Relaxed structures: Pm-3m Ti3AlC(111) on P63/mmc Ti2AlN(0001)

1 cell of Ti3AlC(111) on 4 of Ti2AlN(0001), with [01-1] along [11-20]; the film is strained by +1.1% and +1.1% in the plane and −0.8% along its normal. The learned potential PET-MAD placed the film on the substrate, for up to three pairs of terminations. DFT then relaxed up to 6 Å on each side of the interface, with the rest of the substrate held and the rest of the film rigid, and the same atoms of each slab alone.

The interface (13 Al, 5 C, 8 N and 31 Ti atoms), relaxed in r2SCAN+rVV10:
57
Lattice="5.9503 0 0 -2.9751 5.1531 0 0 0 38.4" pbc="T T F"
Al 0.001 1.715 7.532
Al 2.976 1.715 7.532
Al -1.486 4.291 7.532
Al 1.489 4.291 7.532
Ti 1.487 0.858 9.76
Ti 4.462 0.858 9.76
Ti 0 3.434 9.76
Ti 2.975 3.434 9.76
N 2.974 0.001 10.931
N 5.949 0.001 10.931
N 1.486 2.577 10.931
N 4.462 2.577 10.931
Ti -0.001 1.718 12.093
Ti 2.974 1.718 12.093
Ti -1.489 4.294 12.093
Ti 1.487 4.294 12.093
Al 1.488 0.859 14.299
Al 4.463 0.859 14.299
Al 0 3.435 14.299
Al 2.975 3.435 14.299
Ti 0.005 1.713 16.521
Ti 2.978 1.702 16.534
Ti -1.473 4.297 16.534
Ti 1.481 4.296 16.536
N 1.49 2.576 17.672
N 4.462 2.575 17.669
N 2.975 5.149 17.671
N 0.001 5.151 17.719
Ti 2.975 3.434 18.814
Ti 1.452 0.878 18.883
Ti 4.491 0.876 18.889
Ti -0.003 3.399 18.889
C 0.002 1.714 20.184
Al -0.001 5.15 21.33
Ti 1.497 2.579 21.351
Ti 4.456 2.577 21.354
Ti 2.975 5.138 21.35
C 2.975 3.432 22.553
Al 0.001 1.713 23.745
Ti 2.976 1.711 23.729
Ti -1.484 4.291 23.729
Ti 1.484 4.292 23.729
C -0.001 5.15 24.924
Ti 1.488 0.856 26.123
Ti 4.462 0.856 26.122
Ti 0.001 3.433 26.123
Al 2.975 3.433 26.123
C -0.001 1.714 27.297
Al 2.972 0.002 28.508
Ti 5.948 0.001 28.48
Ti -1.484 2.574 28.478
Ti 1.484 2.572 28.477
C 2.973 3.432 29.677
Ti 2.973 1.689 30.781
Ti -1.465 4.309 30.779
Ti 1.462 4.304 30.782
Al -0.001 1.719 30.948

The strained slab of Pm-3m Ti3AlC(111) alone (5 Al, 5 C and 15 Ti atoms), relaxed in r2SCAN+rVV10:
25
Lattice="5.9503 0 0 -2.9751 5.1531 0 0 0 24" pbc="T T F"
C -0.004 1.709 6.721
Ti 5.947 0 7.638
Ti 1.476 2.562 7.638
Ti 4.467 2.563 7.639
Al -0.004 5.144 7.761
C 2.971 3.427 8.83
Al -0.004 1.709 10.068
Ti 2.971 1.729 10.089
Ti -1.509 4.276 10.09
Ti 1.5 4.276 10.089
C -0.005 5.145 11.26
Ti 4.458 0.85 12.467
Ti 1.484 0.851 12.468
Ti -0.003 3.427 12.468
Al 2.972 3.427 12.468
C -0.004 1.708 13.642
Ti 1.48 2.567 14.822
Ti 4.463 2.568 14.823
Ti 2.969 5.149 14.825
Al -0.007 5.15 14.853
C 2.97 3.426 16.022
Ti 2.969 1.683 17.126
Ti -1.469 4.304 17.123
Ti 1.458 4.298 17.127
Al -0.004 1.713 17.292

The interface (13 Al, 5 C, 8 N and 31 Ti atoms), relaxed in r2SCAN+rVV10:
57
Lattice="5.9503 0 0 -2.9751 5.1531 0 0 0 38.4" pbc="T T F"
Al 0.001 1.715 7.13
Al 2.976 1.715 7.13
Al -1.486 4.291 7.13
Al 1.489 4.291 7.13
Ti 1.487 0.858 9.358
Ti 4.462 0.858 9.358
Ti 0 3.434 9.358
Ti 2.975 3.434 9.358
N 2.974 0.001 10.529
N 5.949 0.001 10.529
N 1.486 2.577 10.529
N 4.462 2.577 10.529
Ti -0.001 1.718 11.691
Ti 2.974 1.718 11.691
Ti -1.489 4.294 11.691
Ti 1.487 4.294 11.691
Al 1.488 0.859 13.897
Al 4.463 0.859 13.897
Al 0 3.435 13.897
Al 2.975 3.435 13.897
Ti 0.003 1.71 16.127
Ti 2.979 1.716 16.14
Ti -1.49 4.295 16.127
Ti 1.495 4.296 16.127
N -1.484 2.576 17.286
N 1.487 2.577 17.287
N 0.002 5.149 17.286
N -2.973 5.152 17.305
Ti 0 3.435 18.431
Ti 1.482 0.854 18.474
Ti 4.472 0.853 18.476
Ti 2.976 3.442 18.473
Ti 0.002 1.74 20.843
Al 2.977 1.717 20.783
Ti -1.466 4.283 20.841
Ti 1.469 4.282 20.843
C -2.974 5.152 22.01
Ti 1.497 0.861 23.19
Ti 4.457 0.861 23.189
Al 0.001 3.434 23.199
Ti 2.977 3.425 23.189
C 2.977 1.716 24.394
Ti -1.485 2.575 25.593
Ti 1.491 2.575 25.594
Al -2.972 5.152 25.594
Ti 0.004 5.151 25.594
C 0.003 3.434 26.771
Ti 0.004 1.714 27.959
Al 2.976 1.718 27.96
Ti -1.485 4.296 27.96
Ti 1.493 4.295 27.956
C -2.972 5.151 29.182
Al 0.004 3.436 30.255
Ti 1.515 0.872 30.39
Ti 4.441 0.871 30.39
Ti 2.978 3.405 30.388
C 2.979 1.716 31.352

The strained slab of Pm-3m Ti3AlC(111) alone (5 Al, 5 C and 15 Ti atoms), relaxed in r2SCAN+rVV10:
25
Lattice="5.9503 0 0 -2.9751 5.1531 0 0 0 24" pbc="T T F"
Al 2.976 1.713 6.652
Ti 0.001 1.726 6.839
Ti -1.472 4.282 6.842
Ti 1.477 4.283 6.839
C 2.976 5.148 7.94
Ti 1.493 0.854 9.135
Ti 4.461 0.856 9.134
Al 0.002 3.43 9.127
Ti 2.978 3.427 9.135
C 2.976 1.713 10.339
Ti 1.489 2.572 11.533
Ti 4.463 2.571 11.532
Ti 0.002 5.148 11.534
Al 2.977 5.148 11.533
C 0.001 3.43 12.711
Ti 0.002 1.71 13.898
Al 2.974 1.714 13.899
Ti -1.487 4.293 13.899
Ti 1.492 4.292 13.896
C 2.977 5.148 15.121
Al 0.002 3.433 16.194
Ti 1.513 0.869 16.329
Ti 4.44 0.868 16.329
Ti 2.976 3.401 16.328
C 2.978 1.713 17.292
